Relaxed structures: I4/mmm In(001) on I4/mcm Ir3Si(001)

5 cells of In(001) on 2 of Ir3Si(001), with [2-10] along [110]; the film is strained by +0.0% and +0.0% in the plane and +0.4% along its normal. The learned potential PET-MAD placed the film on the substrate, for up to three pairs of terminations. DFT then relaxed up to 6 Å on each side of the interface, with the rest of the substrate held and the rest of the film rigid, and the same atoms of each slab alone.

The interface (In25Ir36Si12), relaxed in r2SCAN+rVV10:
73
Lattice="5.2276 5.2276 0 -5.2276 5.2276 0 0 0 34.56" pbc="T T F"
Ir -2.611 2.613 6.587
Si 0.001 2.61 6.551
Si -2.611 5.226 6.55
Ir -0.002 5.224 6.586
Si 2.617 5.226 6.55
Ir -2.611 7.84 6.587
Si 0.001 7.837 6.551
Ir -0.002 10.451 6.586
Ir -0.981 1.631 8.563
Ir 0.982 3.593 8.565
Ir -1.633 4.245 8.566
Ir 3.595 4.245 8.566
Ir -3.595 6.206 8.561
Ir 1.633 6.206 8.561
Ir -0.981 6.859 8.563
Ir 0.982 8.821 8.565
Si -0.002 2.611 10.538
Ir -5.225 5.228 10.537
Si -2.615 5.227 10.538
Ir 0.003 5.228 10.537
Si 2.612 5.227 10.538
Ir -2.613 7.838 10.537
Si -0.002 7.838 10.538
Ir 2.614 7.838 10.537
Ir 0.963 1.648 12.523
Ir -0.961 3.573 12.529
Ir -3.573 4.264 12.529
Ir 1.65 4.264 12.523
Ir -1.648 6.187 12.523
Ir 3.575 6.188 12.528
Ir 0.964 6.88 12.529
Ir -0.96 8.805 12.523
Ir -2.612 2.612 14.534
Si 0.017 2.616 14.506
Ir -5.227 5.226 14.518
Si -2.617 5.242 14.506
Ir 0.001 5.226 14.518
Si 2.619 5.211 14.506
Ir -2.613 7.84 14.52
Si -0.014 7.836 14.506
Ir -0.952 1.654 16.469
Ir 0.958 3.588 16.474
Ir -1.654 4.274 16.469
Ir 3.591 4.269 16.474
Ir -3.589 6.184 16.473
Ir 1.656 6.179 16.468
Ir -0.957 6.864 16.473
Ir 0.954 8.799 16.468
In -2.613 7.84 18.528
In -0.499 3.297 18.749
In -3.297 4.727 18.749
In 3.298 5.727 18.749
In 0.501 7.157 18.749
In 0.664 1.396 21.074
In 1.392 4.576 21.073
In -1.387 5.892 21.073
In -0.651 9.072 21.072
In -2.61 2.617 21.27
In -0.517 3.656 23.786
In -3.654 4.701 23.786
In 3.665 5.747 23.786
In 0.528 6.792 23.786
In -2.608 7.838 23.786
In 0.529 1.559 26.151
In 1.575 4.696 26.151
In -1.562 5.741 26.151
In 2.62 7.832 26.151
In -0.516 8.878 26.151
In -0.516 3.654 28.518
In -3.653 4.7 28.518
In 3.666 5.745 28.518
In 0.529 6.791 28.518
In -2.607 7.836 28.518

The strained slab of I4/mmm In(001) alone (In25), relaxed in r2SCAN+rVV10:
25
Lattice="5.2276 5.2276 0 -5.2276 5.2276 0 0 0 23.04" pbc="T T F"
In 2.607 2.632 6.435
In -0.529 3.678 6.435
In -3.666 4.723 6.435
In 3.653 5.769 6.435
In 0.516 6.814 6.435
In 0.517 1.586 8.92
In -2.62 2.632 8.92
In 1.562 4.723 8.92
In -1.574 5.769 8.92
In -0.529 8.905 8.92
In 2.613 2.633 11.506
In -0.524 3.679 11.506
In -3.66 4.724 11.506
In 3.659 5.769 11.506
In 0.522 6.815 11.506
In 0.523 1.582 13.871
In -2.614 2.628 13.871
In 1.568 4.719 13.871
In -1.568 5.764 13.871
In -0.522 8.901 13.871
In 2.614 2.632 16.238
In -0.522 3.677 16.238
In -3.659 4.723 16.238
In 3.66 5.768 16.238
In 0.523 6.814 16.238

The interface (In25Ir36Si12), relaxed in r2SCAN+rVV10:
73
Lattice="5.2276 5.2276 0 -5.2276 5.2276 0 0 0 35.84" pbc="T T F"
Ir 0.954 1.657 7.114
Ir -0.947 3.552 7.128
Ir -3.561 4.271 7.124
Ir 1.667 4.271 7.124
Ir -1.659 6.169 7.121
Ir 3.569 6.169 7.121
Ir 0.954 6.884 7.114
Ir -0.947 8.78 7.128
Ir 0.001 5.223 9.041
Ir -2.614 7.838 9.041
Ir 2.613 7.838 9.041
Ir 0.001 10.45 9.041
Si 0.019 2.603 9.053
Si -2.609 5.229 9.054
Si 2.619 5.229 9.054
Si 0.019 7.83 9.053
Ir -0.979 1.636 11.004
Ir 0.979 3.594 11.008
Ir -1.635 4.247 11.006
Ir 3.593 4.247 11.006
Ir -3.594 6.206 11.007
Ir 1.634 6.206 11.007
Ir -0.979 6.863 11.004
Ir 0.979 8.821 11.008
Ir 0.006 0.051 12.993
Ir -2.562 2.566 13.018
Si 0.009 2.619 13.033
Ir 2.569 2.582 13.031
Ir -0.012 5.218 13.012
Si -2.539 5.293 12.977
Si 2.673 5.258 12.978
Si 0.038 7.829 12.96
Ir -3.569 4.312 14.869
Ir 1.655 4.258 14.936
Ir 1.03 6.901 14.946
Ir -0.934 8.817 14.893
Ir -1.586 6.215 15.029
Ir 0.979 1.689 15.139
Ir -0.944 3.625 15.073
Ir 3.578 6.215 15.057
Si 2.63 4.959 16.928
Si -2.996 5.679 16.91
Si 0.246 7.827 16.936
Si -0.643 2.226 17
Ir -0.153 10.289 17.085
Ir -2.073 7.853 17.201
Ir -2.755 3.35 17.251
Ir 0.373 5.463 17.296
In 1.24 3.267 18.959
In 1.85 6.794 19.268
In -1.461 4.222 19.357
In -1.261 7.188 19.649
In 5.072 5.299 19.716
In 2.451 4.606 21.668
In 1.475 1.522 21.81
In -1.644 2.217 21.841
In 0.425 8.364 21.905
In -0.86 5.295 22.154
In 0.035 2.863 24.555
In -3.101 3.909 24.555
In 4.217 4.954 24.555
In 1.081 6 24.555
In -2.056 7.045 24.555
In 2.127 3.903 26.92
In -1.009 4.949 26.92
In -4.146 5.994 26.92
In 3.173 7.04 26.92
In 0.036 8.085 26.92
In 0.036 2.862 29.287
In -3.1 3.907 29.287
In 4.218 4.953 29.287
In 1.082 5.999 29.287
In -2.055 7.044 29.287
